Relaxed structures: Sc2AsTe

In Sc2AsTe, every Te atom was replaced by S or Se. Each began in the structure of Sc2AsTe, and the atoms and the lattice relaxed within its symmetry.

Sc2AsS (P63/mmc), relaxed in PBEsol:
{"group": "P6_3/mmc", "cell": {"a": 3.705, "c": 12.601}, "sites": [["As", "2a", 0, 0, 0], ["S", "2c", "1/3", "2/3", 0.25], ["Sc", "4f", "1/3", "2/3", 0.6216]]}

Sc2AsSe (P63/mmc), held on the lattice of Sc2AsTe, relaxed in r2SCAN:
{"group": "P6_3/mmc", "cell": {"a": 3.977, "c": 13.347}, "sites": [["As", "2a", 0, 0, 0], ["Sc", "4f", "1/3", "2/3", 0.6139], ["Se", "2c", "1/3", "2/3", 0.25]]}

Sc2AsSe (P63/mmc), held on the lattice of Sc2AsTe, relaxed in PBEsol:
{"group": "P6_3/mmc", "cell": {"a": 3.922, "c": 13.21}, "sites": [["As", "2a", 0, 0, 0], ["Sc", "4f", "1/3", "2/3", 0.6148], ["Se", "2c", "1/3", "2/3", 0.25]]}
